Relaxed surfaces of Sr8NaLi2Cu2Si4Cl3I2 (R-3m)

Miller indices refer to the conventional cell with roughly a = 4.4 Å, c = 106.3 Å. A slab's termination, or an adsorbate's site, needn't be the most stable one. Unless it was free, the lattice is the bulk crystal's, which may come from another functional.

A (1 1 -2 12) slab (15 Cl, 10 Cu, 10 I, 10 Li, 5 Na, 20 Si and 40 Sr atoms), relaxed in r2SCAN+rVV10 with the first 43 atoms held:
110
Lattice="7.6636 0 0 2.5545 36.4328 0 0 0 26.3918" pbc="T T F"
Cu 2.555 18.808 11.146
Si 5.109 18.818 11.148
I 3.832 10.486 11.343
Sr 8.941 28.642 11.328
Cl 7.664 2.063 11.514
Sr 7.664 20.639 11.604
Na 1.277 12.306 11.798
Cl 6.386 30.522 11.798
Sr 2.555 3.972 11.992
Cl 2.555 22.548 12.082
I 6.386 14.125 12.254
Sr 3.832 32.401 12.269
Si 5.109 5.793 12.448
Cu 7.664 5.803 12.45
Sr 5.109 24.426 12.552
Li 6.386 34.241 12.729
Si 8.941 34.24 12.729
Sr 3.832 16.459 12.838
Sr 2.555 7.615 12.904
Li 2.555 26.266 13.013
Si 7.664 26.266 13.013
Sr 3.832 36.08 13.19
Cu 6.386 18.271 13.292
Si 8.941 18.281 13.294
I 7.664 9.949 13.489
Sr 5.109 28.105 13.474
Cl 3.832 1.526 13.66
Sr 3.832 20.102 13.75
Na 5.109 11.768 13.944
Cl 2.555 29.985 13.944
Sr 6.386 3.435 14.138
Cl 6.386 22.01 14.228
I 2.555 13.587 14.4
Sr 7.664 31.864 14.415
Si 1.277 5.256 14.594
Cu 3.832 5.265 14.597
Sr 8.941 23.889 14.699
Li 2.555 33.704 14.875
Si 5.109 33.703 14.875
Sr 7.664 15.922 14.984
Sr 6.386 7.078 15.05
Si 3.832 25.729 15.159
Li 6.386 25.728 15.159
Sr 2.652 4.929 7.863
Sr 3.575 33.34 7.978
Cl 2.953 23.58 8.145
Li 6.641 35.218 8.104
Si 5.051 6.788 8.343
Sr 5.259 25.353 8.346
Li 2.29 27.435 8.445
Si 9.071 35.313 8.403
Cu 7.394 6.642 8.556
Sr 3.772 17.543 8.618
Sr 2.531 8.6 8.698
Si 7.514 27.387 8.721
Sr 1.194 0.738 8.914
I 7.773 11.035 9.14
Si 8.972 19.219 9.101
Cu 6.644 19.102 9.342
Sr 5.213 29.245 9.269
Sr 3.758 21.21 9.529
Cl 3.671 2.545 9.573
Na 5.27 12.677 9.757
Cl 2.672 31.071 9.809
Sr 6.272 4.333 9.93
I 2.769 14.59 9.918
Cl 6.28 23.049 10.15
Sr 7.748 32.893 10.096
Sr 8.947 24.941 10.239
Si 1.273 6.287 10.341
Si 5.149 34.723 10.344
Cu 3.845 6.312 10.405
Li 2.588 34.771 10.59
Si 3.807 26.863 10.722
Sr 6.377 8.26 10.811
Sr 7.794 16.846 10.775
Sr 5.109 0.172 10.947
Li 6.377 26.818 10.89
Cu 2.549 17.783 15.361
Si 5.071 17.792 15.431
Cl 0.103 1.034 15.542
Sr 7.643 35.633 15.471
I 3.815 9.424 15.628
Sr 7.788 19.783 15.818
Sr 8.943 27.612 15.759
Cl 6.285 29.45 15.892
Sr 2.613 2.865 16.223
Cl 2.735 21.528 16.16
Cu 7.389 4.811 16.428
Na 1.325 11.313 16.442
I 6.407 13.151 16.435
Sr 3.666 31.273 16.532
Si 5.024 4.78 16.637
Sr 5.178 23.341 16.723
Si 9.044 33.218 16.982
Sr 2.553 6.619 17.121
Sr 3.715 15.324 17.175
Cu 6.63 17.497 17.206
Li 6.609 33.158 17.222
Si 7.525 25.126 17.294
Si 1.313 17.375 17.421
Sr 3.65 35.21 17.359
Cl 3.42 0.486 17.599
Li 2.301 25.169 17.56
Sr 5.278 27.189 17.662
I 7.686 8.831 17.794
Sr 3.711 19.14 17.898
Cl 2.93 28.854 17.918
Na 5.302 10.834 18.131
I 2.884 12.539 18.792

A (10-17) slab (9 Cl, 6 Cu, 6 I, 6 Li, 3 Na, 12 Si and 24 Sr atoms), relaxed in r2SCAN+rVV10 with the first 37 atoms held:
66
Lattice="4.4246 0 0 -2.2123 36.4552 0 0 0 29.927" pbc="T T F"
Sr 0 8.713 12.004
Sr 0 29.334 12.057
Li 2.212 2.777 12.188
Cu 2.212 23.406 12.239
Si 2.212 10.847 12.782
Si 2.212 31.486 12.83
I 0 15.313 12.969
Cl 0 35.515 13.128
I 2.212 19.262 13.287
Si 0 3.09 13.426
Si 0 23.729 13.475
Cu 0 11.169 14.017
Li 0 31.799 14.069
Sr 2.212 5.241 14.2
Sr 2.212 25.862 14.253
Sr 2.212 13.294 14.797
Sr 2.212 33.95 14.842
Cl 0 7.432 14.963
Na 0 17.758 14.986
Cl 0 28.083 15.009
Sr 2.212 1.565 15.13
Sr 2.212 22.222 15.174
Sr 2.212 9.653 15.718
Sr 2.212 30.274 15.772
Li 0 3.717 15.903
Cu 0 24.346 15.954
Si 0 11.786 16.496
Si 0 32.426 16.545
I 2.212 16.253 16.684
Cl 0 0 16.843
I 0 20.202 17.002
Si 2.212 4.029 17.141
Si 2.212 24.669 17.19
Cu 2.212 12.109 17.732
Li 2.212 32.739 17.783
Sr 0 6.181 17.914
Sr 0 26.802 17.968
Sr 0 36.159 7.762
Sr 2.212 20.591 7.891
Li 0 2.272 8.149
Cu 0 22.559 8.99
Si 2.212 2.199 9.539
I 0 18.331 9.468
Cl 2.212 34.562 9.662
Si 2.212 22.844 9.88
Sr 0 4.368 10.534
Sr 0 25.035 10.661
Sr 0 33.117 11.229
Sr 0 0.697 11.28
Cl 2.212 6.535 11.303
Na 2.212 16.752 11.283
Cl 2.212 27.262 11.386
Sr 0 21.167 11.578
Sr 0 14.351 18.385
Cl 2.212 8.342 18.62
Cl 2.212 28.964 18.601
Sr 0 35.041 18.604
Na 2.212 18.766 18.687
Sr 0 10.467 19.314
Sr 0 31.254 19.551
Si 2.212 12.692 20.085
Si 2.212 33.401 20.298
I 0 17.192 20.505
Cu 0 12.963 20.972
Li 0 33.788 21.738
Sr 2.212 14.936 22.068
